Relaxed structures from a DFT study of interstitial H at the As core of the 90° Shockley partial in GaAs (F-43m)

They can include metastable forms and reference structures, such as a clean host or a free molecule. Learned potentials proposed many of the starting structures, and made any amorphous part.

The defect in the dipole's cell (As288Ga288H, charge -3), relaxed in r2SCAN:
577
Lattice="19.6274 -19.6999 0.0151 21.968 19.6999 -0.0305 0 0 16.0337" pbc="T T T"
As 20.428 -16.833 0.015
Ga 22.715 -15.998 0.014
As 15.651 -13.57 0.009
As 22.619 -13.54 0.008
Ga 17.972 -12.736 0.011
As 10.974 -10.289 0.016
As 17.956 -10.271 0.007
Ga 20.276 -9.446 0.004
As 20.316 -6.988 0.004
Ga 22.635 -6.157 -0.001
Ga 29.503 -6.184 -0.004
Ga 8.601 -6.123 0.015
As 29.57 -3.753 -0.006
As 36.249 -3.805 0.005
As 8.511 -3.664 0.017
As 22.75 -3.702 0
Ga 3.824 -2.867 0.016
Ga 18.187 -2.879 -0.001
Ga 31.847 -2.889 0.024
As 18.521 -0.434 -0.002
As 25.335 -0.414 -0.009
As 38.21 -0.447 0.002
Ga 1.14 0.41 0.029
As 28.101 2.85 -0.003
As 35.382 2.77 -0.011
As 21.131 2.861 -0.006
Ga 30.518 3.609 0.025
Ga 16.638 3.749 -0.005
Ga 23.465 3.696 -0.004
Ga 37.696 3.663 -0.017
As 30.568 6.099 0.012
As 16.71 6.183 -0.004
As 23.58 6.154 -0.007
Ga 32.919 6.904 -0.01
Ga 19.006 6.986 -0.01
Ga 25.911 6.972 -0.002
As 19.029 9.43 -0.009
As 25.947 9.435 -0.007
Ga 14.432 10.227 0.008
Ga 21.325 10.259 -0.012
Ga 28.275 10.257 0.001
As 14.406 12.659 0.029
As 21.291 12.712 -0.015
As 28.251 12.723 -0.01
Ga 16.694 13.468 -0.007
Ga 23.591 13.539 -0.015
As 23.492 15.993 -0.02
Ga 18.86 16.798 -0.009
As 32.326 -0.53 0.113
As 3.479 -0.415 0.083
Ga 7.918 0.401 0.057
Ga 13.882 0.62 0.27
Ga 11.641 0.614 1.305
Ga 12.178 -6.062 1.941
As 12.242 -3.577 1.851
As 28.707 -0.458 1.948
As 10.964 2.936 1.895
Ga 8.705 7.031 1.941
As 16.966 -16.832 2.011
Ga 19.267 -15.998 2.017
As 19.161 -13.543 2.012
As 26.048 -13.496 1.986
Ga 14.451 -12.776 2.017
Ga 21.465 -12.72 2.009
As 14.458 -10.285 2.008
As 21.435 -10.264 2.006
As 28.314 -10.238 1.98
Ga 30.626 -9.472 1.988
Ga 9.817 -9.409 2.021
Ga 16.79 -9.45 2.014
Ga 23.737 -9.43 2.004
As 16.835 -6.978 2.018
As 23.768 -6.981 2.002
As 30.624 -7.047 1.987
As 9.831 -6.91 2.013
Ga 19.171 -6.162 2.011
Ga 26.075 -6.164 1.992
As 5.038 -3.669 2.027
As 19.296 -3.702 2.019
As 26.164 -3.715 1.991
Ga 35.14 -3.028 2.036
Ga 21.634 -2.867 2.007
Ga 28.471 -2.907 1.979
Ga 14.683 -2.817 1.978
As 35.113 -0.581 2.039
As 21.908 -0.416 2.017
Ga 17.491 0.403 2.03
Ga 24.243 0.427 1.996
Ga 39.33 0.418 1.979
As 31.678 2.71 2.037
As 4.239 2.874 2.003
As 17.709 2.86 1.999
As 24.603 2.872 2.005
Ga 34.117 3.501 2
Ga 20.013 3.689 2.003
Ga 26.979 3.678 2.013
Ga 6.491 3.762 1.961
Ga 13.207 3.826 1.965
As 34.091 6.027 1.994
As 20.127 6.145 1.996
As 27.072 6.147 2.006
As 13.267 6.245 1.992
Ga 29.428 6.937 2.026
Ga 15.574 6.989 1.998
Ga 22.436 6.98 1.998
As 15.585 9.422 2.003
As 22.476 9.439 1.994
As 29.458 9.428 2.006
Ga 17.88 10.232 1.998
Ga 24.79 10.27 1.996
As 17.85 12.671 1.997
As 24.77 12.731 1.993
Ga 20.129 13.519 1.992
Ga 27.086 13.569 1.997
As 20.034 15.969 1.986
Ga 22.307 16.811 1.984
As 22.013 19.268 1.992
Ga 32.901 -6.202 2.053
As 32.846 -3.764 2.092
Ga 7.356 -2.792 2.064
As 15.202 -0.405 2.058
Ga 31.077 0.244 2.091
Ga 4.67 0.427 2.071
As 7.051 -0.336 2.204
H 33.67 -0.269 2.37
As 11.752 -0.363 3.631
Ga 11.194 -2.754 3.912
Ga 9.854 3.813 3.924
As 9.846 6.245 3.937
As 20.434 -16.827 4.025
Ga 22.724 -15.996 4.024
As 15.682 -13.545 4.018
As 22.616 -13.543 4.015
Ga 17.997 -12.722 4.017
Ga 24.907 -12.715 4.006
As 10.979 -10.281 4.02
As 17.971 -10.263 4.014
As 24.868 -10.269 4.004
Ga 27.165 -9.461 3.991
Ga 13.299 -9.406 4.003
Ga 20.288 -9.442 4.011
As 20.328 -6.986 4.01
As 27.167 -7.03 3.996
As 13.322 -6.912 3.982
Ga 29.477 -6.299 3.99
Ga 22.643 -6.153 4.006
Ga 15.677 -6.12 4.021
Ga 8.679 -6.009 4.024
As 29.474 -3.891 3.973
As 36.287 -3.798 4.033
As 15.772 -3.652 4.032
As 22.762 -3.7 4.005
As 8.708 -3.498 4.031
Ga 3.802 -2.875 4.021
Ga 18.154 -2.859 4.021
Ga 25.081 -2.872 3.996
As 3.473 -0.419 4.024
As 25.337 -0.421 3.999
As 38.336 -0.43 4.028
Ga 1.155 0.42 4.011
Ga 14.049 0.394 4.045
Ga 20.827 0.415 4.046
Ga 27.662 0.378 3.951
Ga 36.048 0.418 4.019
As 28.14 2.817 4.016
As 35.447 2.828 4.001
As 14.277 2.87 3.954
As 21.136 2.865 4.009
As 7.571 3.004 3.992
Ga 16.574 3.678 3.996
Ga 23.469 3.703 4.006
Ga 37.756 3.695 3.987
As 16.68 6.131 3.998
As 30.592 6.064 4.038
As 23.588 6.165 4.001
Ga 32.934 6.916 3.996
Ga 12.137 7.033 3.994
Ga 18.982 6.952 3.999
Ga 25.92 6.993 4.001
As 19.018 9.401 3.997
As 12.133 9.459 3.996
As 25.969 9.463 3.998
Ga 14.441 10.225 4.004
Ga 21.314 10.245 3.998
Ga 28.302 10.303 3.999
As 14.428 12.655 4.016
As 21.287 12.698 3.995
As 28.311 12.787 3.995
Ga 16.715 13.467 4.013
Ga 23.584 13.531 3.995
As 23.479 15.985 3.992
Ga 18.901 16.801 4
Ga 31.702 -3.009 4.134
As 18.488 -0.414 4.087
Ga 30.585 3.553 4.054
Ga 8.081 0.616 4.291
As 31.207 -0.61 4.537
Ga 10.315 0.607 5.328
As 28.936 -0.59 5.789
As 34.889 -0.483 5.909
As 10.937 2.932 5.905
As 16.972 -16.83 6.039
Ga 19.273 -15.998 6.036
As 19.164 -13.54 6.028
As 26.043 -13.496 6.025
Ga 14.501 -12.719 6.021
Ga 21.469 -12.72 6.023
As 21.435 -10.264 6.018
As 14.482 -10.246 6.006
As 28.312 -10.247 5.996
Ga 30.616 -9.46 6.017
Ga 9.818 -9.407 6.023
Ga 16.812 -9.433 6.017
Ga 23.737 -9.433 6.008
As 16.853 -6.972 6.011
As 23.766 -6.985 6.011
As 30.614 -7.034 6.018
As 9.83 -6.911 6.026
Ga 32.918 -6.272 6.04
Ga 19.188 -6.158 6.014
Ga 26.075 -6.18 6.005
Ga 12.175 -6.062 6.006
As 5.014 -3.697 6.017
As 19.315 -3.703 6.011
As 26.154 -3.736 6.005
As 12.228 -3.572 6.005
Ga 28.462 -2.983 5.968
Ga 21.654 -2.868 6.013
Ga 35.113 -2.947 5.996
Ga 7.318 -2.812 6.015
As 21.968 -0.421 6.024
Ga 24.291 0.428 6.014
Ga 39.39 0.426 6.034
As 4.23 2.88 6.021
As 17.682 2.858 6.01
As 24.613 2.878 6.006
Ga 13.227 3.724 5.967
Ga 20 3.68 6.006
Ga 26.981 3.689 5.991
Ga 34.248 3.658 6.024
Ga 6.493 3.763 6.021
As 20.118 6.138 6.005
As 34.152 6.132 6.003
As 13.253 6.173 5.985
As 27.073 6.157 6.002
Ga 8.708 7.016 5.96
Ga 15.554 6.963 5.998
Ga 22.43 6.974 6.002
Ga 29.425 6.96 6.011
As 15.578 9.401 6.002
As 22.472 9.431 6.002
As 29.456 9.444 6.004
Ga 17.878 10.211 6.003
Ga 24.785 10.26 6
As 17.862 12.649 6.004
As 24.761 12.717 5.998
Ga 20.138 13.517 6.003
Ga 27.074 13.55 5.992
As 20.048 15.969 6.004
Ga 22.322 16.818 6.006
As 22.082 19.283 6.023
As 32.887 -3.849 6.072
Ga 14.636 -2.787 6.059
As 6.766 -0.4 6.096
Ga 4.489 0.417 6.065
Ga 17.303 0.414 6.081
As 31.916 2.795 6.076
As 14.913 -0.335 6.202
Ga 32.607 0.392 6.259
As 10.206 -0.387 7.635
Ga 10.819 -2.777 7.913
Ga 35.932 0.348 7.928
Ga 27.896 0.409 7.915
Ga 9.868 3.781 7.926
As 20.434 -16.827 8.048
Ga 22.72 -15.993 8.039
As 15.672 -13.548 8.033
As 22.623 -13.535 8.029
Ga 17.99 -12.722 8.033
Ga 24.904 -12.67 8.018
As 10.981 -10.266 8.032
As 17.967 -10.258 8.027
As 24.881 -10.228 8.015
Ga 13.311 -9.429 8.015
Ga 20.287 -9.437 8.024
Ga 27.186 -9.419 8
As 13.355 -6.952 7.991
As 20.328 -6.978 8.023
As 27.212 -6.976 8.01
Ga 29.52 -6.179 8.023
Ga 8.601 -6.121 8.032
Ga 15.702 -6.147 8.018
Ga 22.648 -6.149 8.019
As 36.259 -3.802 7.986
As 8.511 -3.662 8.036
As 15.83 -3.69 8.013
As 22.774 -3.692 8.019
As 29.577 -3.733 8.011
Ga 3.832 -2.867 8.041
Ga 18.19 -2.874 8.02
Ga 25.102 -2.855 8.011
As 18.524 -0.429 8.02
As 25.487 -0.415 7.955
As 38.257 -0.444 8.002
Ga 20.849 0.413 8.012
As 35.438 2.798 8.024
As 7.627 2.884 8.002
As 21.131 2.864 8.01
As 28.181 2.858 7.969
As 14.351 3.002 8.005
Ga 30.599 3.611 8.035
Ga 23.464 3.7 8.004
Ga 37.743 3.686 8.021
Ga 16.633 3.752 8.012
As 30.596 6.104 8.005
As 9.838 6.215 7.96
As 16.706 6.186 8.008
As 23.578 6.158 8.007
Ga 32.939 6.936 8.01
Ga 12.135 6.999 7.988
Ga 19.003 6.983 8.009
Ga 25.909 6.976 8.005
As 12.131 9.429 7.998
As 19.031 9.425 8.011
As 25.947 9.438 8.006
Ga 14.44 10.198 8.009
Ga 21.326 10.258 8.007
Ga 28.274 10.263 8.007
As 14.424 12.623 8.024
As 21.298 12.708 8.009
As 28.251 12.728 8.003
Ga 16.704 13.462 7.992
Ga 23.597 13.539 8.007
As 23.502 15.991 8.009
Ga 18.875 16.793 7.999
Ga 31.902 -3.017 8.135
As 3.5 -0.414 8.12
Ga 1.173 0.419 8.086
Ga 7.918 0.401 8.077
Ga 13.878 0.62 8.289
As 32.439 -0.628 8.507
Ga 11.639 0.613 9.323
As 34.716 -0.624 9.789
As 12.242 -3.574 9.87
As 10.963 2.935 9.912
Ga 19.265 -15.999 10.05
As 19.16 -13.543 10.037
As 26.046 -13.496 10.007
Ga 14.452 -12.771 10.037
Ga 21.465 -12.717 10.031
As 14.461 -10.28 10.027
As 21.44 -10.26 10.026
As 28.306 -10.241 10.003
Ga 30.611 -9.473 10.016
Ga 9.819 -9.403 10.041
Ga 16.792 -9.446 10.033
Ga 23.743 -9.423 10.024
As 16.839 -6.975 10.037
As 23.781 -6.972 10.021
As 30.607 -7.048 10.026
As 9.832 -6.907 10.031
Ga 19.177 -6.158 10.029
Ga 12.179 -6.059 9.961
Ga 26.091 -6.148 10.015
As 19.308 -3.698 10.035
As 26.198 -3.697 10.014
Ga 35.12 -3.036 9.995
Ga 21.651 -2.861 10.021
Ga 28.517 -2.896 10.029
Ga 14.682 -2.815 9.996
As 21.966 -0.413 10.013
As 28.812 -0.448 9.985
Ga 17.489 0.407 10.046
Ga 24.332 0.419 9.975
Ga 39.286 0.406 10.032
As 4.241 2.874 10.027
As 17.708 2.866 10.016
As 24.62 2.871 9.996
Ga 34.114 3.519 10.022
Ga 20.013 3.693 10.018
Ga 26.993 3.671 9.992
Ga 6.491 3.762 9.982
Ga 13.205 3.825 9.982
As 34.091 6.041 10.008
As 20.126 6.147 10.015
As 27.079 6.144 9.998
As 13.267 6.243 10.011
Ga 8.702 7.028 9.962
Ga 15.574 6.985 10.015
Ga 22.436 6.981 10.014
Ga 29.427 6.955 10.013
As 15.585 9.414 10.019
As 22.476 9.438 10.014
As 29.457 9.44 10.008
Ga 17.876 10.233 10.011
Ga 24.791 10.267 10.012
As 17.844 12.673 10.008
As 24.771 12.728 10.014
Ga 20.125 13.518 10.008
Ga 27.088 13.567 10.016
As 20.027 15.966 10.004
Ga 22.3 16.811 10.005
As 21.985 19.268 10.018
As 16.964 -16.839 10.052
Ga 32.917 -6.326 10.064
As 32.893 -3.93 10.13
As 5.041 -3.672 10.051
Ga 7.358 -2.793 10.086
As 15.201 -0.404 10.075
Ga 4.678 0.427 10.104
As 31.668 2.774 10.076
As 7.057 -0.337 10.229
Ga 31.111 0.343 10.279
As 11.752 -0.363 11.65
Ga 11.194 -2.754 11.93
Ga 9.855 3.81 11.942
As 20.436 -16.83 12.048
Ga 22.725 -15.992 12.046
As 15.647 -13.587 12.038
As 22.619 -13.539 12.034
Ga 17.968 -12.745 12.038
Ga 24.91 -12.703 12.025
As 10.977 -10.285 12.039
As 17.959 -10.28 12.032
As 24.88 -10.252 12.024
Ga 13.295 -9.41 12.023
Ga 20.28 -9.45 12.03
Ga 27.177 -9.428 12.012
As 20.329 -6.99 12.027
As 27.197 -6.988 12.02
As 13.322 -6.915 12
Ga 29.502 -6.196 12.029
Ga 15.676 -6.122 12.038
Ga 22.646 -6.15 12.023
Ga 8.679 -6.011 12.043
As 29.562 -3.763 12.036
As 36.251 -3.79 12.027
As 15.774 -3.653 12.047
As 22.775 -3.696 12.02
Ga 3.794 -2.878 12.041
Ga 18.156 -2.858 12.033
Ga 25.099 -2.86 12.019
As 38.11 -0.454 11.972
As 3.456 -0.422 12.044
As 25.386 -0.411 12.004
Ga 35.674 0.28 12.008
Ga 1.131 0.412 12.035
Ga 20.848 0.412 12.038
Ga 27.723 0.417 11.998
As 35.359 2.753 12.015
As 14.279 2.87 11.97
As 21.144 2.863 12.016
As 28.112 2.86 12.017
As 7.574 3.002 12.01
Ga 37.684 3.641 12.014
Ga 16.575 3.682 12.014
Ga 23.48 3.696 12.009
As 16.679 6.137 12.02
As 30.567 6.123 12.034
As 9.845 6.241 11.955
As 23.593 6.159 12.011
Ga 32.924 6.911 12.019
Ga 12.135 7.029 12.012
Ga 18.98 6.958 12.017
Ga 25.927 6.983 12.008
As 19.013 9.409 12.016
As 12.131 9.452 12.014
As 25.971 9.454 12.011
Ga 14.446 10.199 12.032
Ga 21.311 10.247 12.017
Ga 28.303 10.297 12.014
As 21.278 12.7 12.015
As 28.312 12.782 12.012
Ga 16.694 13.479 12.012
Ga 23.578 13.529 12.013
As 23.469 15.982 12.012
Ga 18.86 16.804 11.999
As 8.709 -3.501 12.05
Ga 31.838 -2.916 12.105
As 18.502 -0.413 12.091
Ga 14.049 0.395 12.062
Ga 30.516 3.646 12.073
As 14.429 12.614 12.052
As 32.259 -0.542 12.169
Ga 8.086 0.615 12.312
Ga 10.319 0.607 13.349
As 10.941 2.932 13.923
As 16.938 -16.855 14.044
Ga 19.246 -16.014 14.046
As 19.15 -13.554 14.042
As 26.043 -13.497 14.041
Ga 14.437 -12.784 14.036
Ga 21.458 -12.725 14.039
As 14.455 -10.292 14.022
As 21.432 -10.267 14.035
As 28.31 -10.247 14.011
Ga 16.788 -9.46 14.032
Ga 30.61 -9.456 14.028
Ga 9.818 -9.413 14.043
Ga 23.736 -9.427 14.024
As 16.842 -6.992 14.026
As 23.772 -6.975 14.028
As 30.609 -7.034 14.032
As 9.831 -6.915 14.044
Ga 19.177 -6.169 14.028
Ga 12.175 -6.065 14.024
Ga 26.081 -6.149 14.023
As 5.012 -3.702 14.033
As 19.308 -3.712 14.023
As 26.181 -3.701 14.028
As 12.23 -3.574 14.021
Ga 21.648 -2.874 14.021
Ga 28.491 -2.881 14.031
Ga 35.137 -2.938 14.036
Ga 7.316 -2.814 14.032
As 34.656 -0.571 14.023
As 21.959 -0.426 14.026
As 28.775 -0.441 14.011
Ga 24.278 0.427 14.007
Ga 39.247 0.382 13.994
As 4.234 2.878 14.035
As 17.688 2.859 14.024
As 24.601 2.876 14.022
Ga 34.074 3.489 14.028
Ga 13.231 3.723 13.984
Ga 20.008 3.679 14.018
Ga 26.962 3.694 14.024
Ga 6.495 3.763 14.037
As 34.081 6.021 14.019
As 20.122 6.138 14.019
As 13.256 6.171 14.001
As 27.067 6.16 14.022
Ga 8.707 7.017 13.975
Ga 15.555 6.966 14.025
Ga 22.436 6.969 14.017
Ga 29.415 6.967 14.039
As 15.576 9.404 14.039
As 22.473 9.427 14.017
As 29.452 9.448 14.026
Ga 17.87 10.227 14.02
Ga 24.788 10.253 14.015
As 17.84 12.668 14.019
As 24.759 12.711 14.013
Ga 20.119 13.525 14.018
Ga 27.073 13.543 14.01
As 20.017 15.977 14.013
Ga 22.294 16.819 14.015
As 21.99 19.278 14.01
Ga 32.908 -6.262 14.059
As 32.903 -3.864 14.083
Ga 14.638 -2.788 14.073
As 6.765 -0.402 14.111
Ga 4.486 0.414 14.075
Ga 17.312 0.413 14.089
As 31.644 2.724 14.062
As 14.919 -0.335 14.215
Ga 31.156 0.231 14.163
As 10.207 -0.388 15.652
Ga 10.82 -2.779 15.928
Ga 35.849 0.329 15.908
Ga 9.87 3.782 15.942
Ga 24.9 -12.674 16.032
As 24.876 -10.233 16.03
Ga 13.302 -9.444 16.028
Ga 27.179 -9.424 16.014
As 13.351 -6.963 16.005
As 27.2 -6.984 16.024
Ga 15.697 -6.155 16.032
As 15.827 -3.696 16.028
Ga 25.069 -2.864 16.024
Ga 20.843 0.412 16.019
Ga 27.665 0.411 15.979
As 7.63 2.883 16.016
As 14.355 3.002 16.021
As 9.84 6.216 15.974
Ga 12.137 6.999 16.001
As 12.133 9.429 16.005
